Relaxed structures from a DFT study of these cases:
- a full inhibitor layer of butylphosphonic acid (bound by BuPO3H2 → PC4H10O3* + H*) on AlN(0001), with NH2 on three in four of the top Al atoms and NH3 on the rest
- an inhibitor layer of butylphosphonic acid (bound by BuPO3H2 → PC4H10O3* + H*) on AlN(0001), with NH2 on three in four of the top Al atoms and NH3 on the rest

They can include metastable forms and reference structures, such as a clean host or a free molecule. Learned potentials proposed many of the starting structures, and made any amorphous part.

A slab (Al48H36N60), relaxed in r2SCAN+rVV10 with the first 57 atoms held:
144
Lattice="10.7517 0 0 -5.3759 9.3113 0 0 0 32.5" pbc="T T F"
H 1.787 0.009 6
H -0.886 1.552 6
H 1.786 3.095 6
H 7.163 3.113 6
H 4.49 4.656 6
H 1.787 6.216 6
H 7.163 6.199 6
H -0.885 7.759 6
H 1.787 9.303 6
N 7.169 0.002 7.022
N 4.48 1.552 7.023
N 9.854 1.552 7.022
N 1.793 3.106 7.022
N 7.169 3.103 7.022
N -0.896 4.656 7.023
N 4.478 4.656 7.022
N -3.583 6.209 7.023
N 1.793 6.206 7.022
N -0.897 7.76 7.023
N 4.48 7.759 7.023
N -3.583 9.31 7.023
Al 3.621 0.063 7.587
Al 0.896 1.552 7.617
Al 6.199 1.552 7.587
Al 3.62 3.041 7.587
Al -1.755 3.167 7.587
Al 0.823 4.656 7.587
Al 6.272 4.656 7.617
Al -1.755 6.144 7.587
Al 3.62 6.271 7.587
Al 0.896 7.76 7.617
Al 6.199 7.759 7.587
Al 3.621 9.248 7.587
N 3.584 0 9.482
N 8.96 0 9.482
N 0.896 1.552 9.482
N 6.272 1.552 9.482
N -1.792 3.104 9.482
N 3.584 3.104 9.482
N 0.896 4.656 9.482
N 6.272 4.656 9.482
N -1.792 6.207 9.482
N 3.584 6.207 9.482
N -4.48 7.759 9.482
N 0.896 7.759 9.482
Al 1.792 0 10.07
Al 7.168 0 10.07
Al -0.896 1.552 10.07
Al 4.48 1.552 10.07
Al 1.792 3.104 10.07
Al 7.168 3.104 10.07
Al -0.896 4.656 10.07
Al 4.48 4.656 10.07
Al -3.584 6.207 10.07
Al 1.792 6.207 10.07
Al -0.896 7.759 10.07
Al 4.48 7.759 10.07
N 1.791 0.007 11.946
N 7.162 6.203 11.946
N -0.889 7.757 11.946
N -0.893 1.549 11.952
N 4.481 1.554 11.958
N 1.786 3.103 11.951
N 7.169 3.108 11.952
N -0.895 4.654 11.958
N 4.483 4.651 11.951
N 1.794 6.212 11.951
N 4.478 7.759 11.958
N 1.788 9.31 11.952
Al 8.954 0.003 12.567
Al 0.895 1.553 12.583
Al 6.278 1.556 12.566
Al 3.575 3.107 12.566
Al 8.96 3.097 12.568
Al 0.903 4.662 12.567
Al 6.271 4.654 12.581
Al -1.798 6.212 12.554
Al 3.585 6.199 12.567
Al -4.473 7.763 12.553
Al 0.898 7.759 12.583
Al -1.792 9.304 12.553
N -1.805 6.212 14.429
N -4.469 7.769 14.429
N -1.789 9.297 14.427
N 0.895 1.553 14.462
N 6.274 1.564 14.45
N -1.783 3.096 14.452
N 3.564 3.099 14.451
N 0.902 4.675 14.453
N 6.27 4.655 14.459
N 3.599 6.193 14.452
N 0.898 7.758 14.461
N 3.572 9.308 14.452
Al 4.474 1.544 14.97
Al -0.9 4.665 14.971
Al 4.49 7.758 14.97
Al 1.803 0.005 15.064
Al 7.154 0.005 15.088
Al 9.857 1.537 15.09
Al 1.768 3.111 15.085
Al 7.177 3.114 15.086
Al 4.486 4.631 15.084
Al 1.811 6.225 15.085
Al 7.158 6.214 15.063
Al -0.896 7.748 15.063
N 1.878 0.113 16.924
N 7.002 0.054 16.933
N 9.891 1.387 16.934
N 4.421 1.471 16.899
N 1.579 3.167 16.928
N 7.306 3.214 16.929
N 4.531 4.434 16.925
N -0.937 4.751 16.901
N 7.024 6.217 16.922
N 1.951 6.365 16.928
N -0.839 7.632 16.923
N 4.579 7.745 16.9
H 1.02 0.565 17.237
H 5.211 0.894 17.214
H 3.516 1.026 17.169
H -1.835 4.365 17.217
H 7.074 5.247 17.234
H -0.862 5.756 17.171
H 5.408 7.172 17.17
H -0.029 8.163 17.239
H 4.699 8.714 17.217
H 4.509 2.425 17.261
H -0.163 4.191 17.269
H 3.703 7.357 17.261
H 7.192 0.916 17.421
H 9.071 1.095 17.443
H 7.987 2.633 17.396
H 1.786 4.035 17.4
H 3.67 4.19 17.393
H 2.585 5.747 17.413
H -2.978 6.674 17.424
H -1.617 8.059 17.41
H -3.492 8.542 17.42
H -0.342 2.078 17.461
H 1.892 2.395 17.5
H 6.459 3.278 17.478
H 5.054 5.078 17.503
H 1.123 6.501 17.493
H 1.976 8.576 17.46

A slab (Al48C12H69N60O9P3), relaxed in r2SCAN+rVV10 with the first 57 atoms held:
201
Lattice="10.7517 0 0 -5.3759 9.3113 0 0 0 32.5" pbc="T T F"
H 1.787 0.009 6
H -0.886 1.552 6
H 1.786 3.095 6
H 7.163 3.113 6
H 4.49 4.656 6
H 1.787 6.216 6
H 7.163 6.199 6
H -0.885 7.759 6
H 1.787 9.303 6
N 7.169 0.002 7.022
N 4.48 1.552 7.023
N 9.854 1.552 7.022
N 1.793 3.106 7.022
N 7.169 3.103 7.022
N -0.896 4.656 7.023
N 4.478 4.656 7.022
N -3.583 6.209 7.023
N 1.793 6.206 7.022
N -0.897 7.76 7.023
N 4.48 7.759 7.023
N -3.583 9.31 7.023
Al 3.621 0.063 7.587
Al 0.896 1.552 7.617
Al 6.199 1.552 7.587
Al 3.62 3.041 7.587
Al -1.755 3.167 7.587
Al 0.823 4.656 7.587
Al 6.272 4.656 7.617
Al -1.755 6.144 7.587
Al 3.62 6.271 7.587
Al 0.896 7.76 7.617
Al 6.199 7.759 7.587
Al 3.621 9.248 7.587
N 3.584 0 9.482
N 8.96 0 9.482
N 0.896 1.552 9.482
N 6.272 1.552 9.482
N -1.792 3.104 9.482
N 3.584 3.104 9.482
N 0.896 4.656 9.482
N 6.272 4.656 9.482
N -1.792 6.207 9.482
N 3.584 6.207 9.482
N -4.48 7.759 9.482
N 0.896 7.759 9.482
Al 1.792 0 10.07
Al 7.168 0 10.07
Al -0.896 1.552 10.07
Al 4.48 1.552 10.07
Al 1.792 3.104 10.07
Al 7.168 3.104 10.07
Al -0.896 4.656 10.07
Al 4.48 4.656 10.07
Al -3.584 6.207 10.07
Al 1.792 6.207 10.07
Al -0.896 7.759 10.07
Al 4.48 7.759 10.07
N -0.891 1.551 11.949
N 7.168 3.103 11.943
N 1.788 0.003 11.955
N 4.48 1.55 11.951
N 1.792 3.107 11.952
N -0.893 4.658 11.957
N 4.48 4.66 11.951
N 1.788 6.209 11.955
N 7.164 6.207 11.953
N -0.893 7.758 11.951
N 4.48 7.759 11.953
N 1.793 9.303 11.951
Al 6.277 1.55 12.552
Al 0.896 1.56 12.567
Al 3.587 3.107 12.556
Al 8.959 3.102 12.56
Al 6.271 4.649 12.567
Al 0.9 4.66 12.576
Al -1.795 6.21 12.565
Al 3.58 6.214 12.584
Al 0.895 7.755 12.581
Al 6.264 7.759 12.571
Al -1.791 9.306 12.56
Al 3.588 9.308 12.568
N 8.958 0.003 14.447
N 6.276 1.544 14.429
N 0.905 1.567 14.445
N -1.787 3.105 14.435
N 3.592 3.096 14.437
N 6.275 4.641 14.432
N -1.799 6.207 14.449
N -1.794 9.308 14.443
N 0.899 4.65 14.475
N 3.571 6.219 14.461
N -4.481 7.764 14.463
N 0.891 7.761 14.462
Al 1.797 0.008 15.013
Al 7.169 0.001 15.014
Al 4.483 1.55 15.001
Al 1.815 3.097 15.044
Al -0.897 4.651 15.014
Al 7.156 6.199 15.027
Al 9.852 1.551 15.06
Al 7.176 3.099 15.071
Al 4.485 4.663 15.064
Al 1.787 6.214 15.112
Al -0.901 7.759 15.096
Al 4.468 7.763 15.112
N 1.725 0.161 16.909
N 4.674 1.434 16.901
N -0.767 1.491 16.874
N 7.185 3.075 16.895
N -1.055 4.715 16.935
N 4.52 4.843 16.871
N 6.968 6.051 16.913
N -0.854 7.83 16.921
N 4.321 7.837 16.949
N 1.965 3.254 16.956
H 5.948 5.765 17.031
N 1.759 6.14 16.95
N 1.867 9.25 16.964
H 0.778 0.59 17.081
H 5.646 1.737 17.057
H -1.925 4.194 17.124
H 2.056 4.286 17.057
H 4.631 0.431 17.166
H 7.4 5.194 17.249
H 3.671 5.301 17.186
H -1.224 5.688 17.209
H 2.721 8.674 17.178
H 2.348 0.794 17.412
H -0.402 2.291 17.379
H -0.089 7.343 17.371
H 4.751 8.606 17.445
H 1.058 8.779 17.37
H 7.322 0.827 17.459
H 9.299 1.136 17.524
H 7.88 2.698 17.539
H 2.799 2.951 17.472
H 6.5 3.504 17.505
H 2.387 6.717 17.495
H 4.531 7.001 17.477
H -3.578 8.647 17.546
H 4.648 4.128 17.593
H 1.048 5.794 17.578
H -3.547 6.755 17.645
H -1.626 7.834 17.596
H 4.233 1.983 17.696
H 1.22 3.076 17.669
H -0.427 4.301 17.699
O -3.019 7.661 18.83
O 4.054 3.05 18.916
O 0.243 3.57 18.907
O 8.661 2.668 19.326
O 2.267 0.761 19.573
H 7.255 3.237 19.692
O 6.341 3.664 19.683
O 5.609 1.234 19.804
H 0.883 1.22 19.94
P 5.124 2.659 19.928
P -0.689 2.825 19.874
P -2.74 8.654 19.963
H 4.722 0.066 20.16
O -0.107 1.396 20.16
O -1.222 8.54 20.346
H 6.781 6.071 20.856
H -0.98 4.758 21.201
H -4.718 8.423 21.194
H 2.59 2.285 21.431
C -0.711 3.721 21.429
C -3.683 8.133 21.4
C 4.582 3.082 21.593
H 4.332 4.148 21.565
C -3.59 6.64 21.709
H 0.319 3.737 21.806
H -2.538 6.359 21.825
H 4.442 6.352 22.012
C 3.415 2.274 22.147
H 8.065 3.173 22.085
H 3.718 1.226 22.244
H 5.461 2.983 22.24
H -3.353 8.737 22.251
C -1.661 3.13 22.468
H 9.317 2.067 22.611
C 4.924 6.655 22.946
C 6.391 6.24 22.967
H 4.809 7.738 23.033
H 6.46 5.153 23.079
H 0.993 1.822 23.385
H 2.571 3.819 23.38
C 2.932 2.79 23.497
H -1.825 4.911 23.66
C -1.584 3.853 23.807
H 4.372 6.198 23.769
H 6.877 6.67 23.85
C 1.831 1.915 24.083
H 3.775 2.842 24.196
H -0.552 3.822 24.172
H 2.202 0.907 24.284
H 7.196 3.277 24.505
C 8.234 3.249 24.847
H 8.488 2.203 25.038
H 1.445 2.318 25.021
H 8.286 3.785 25.796
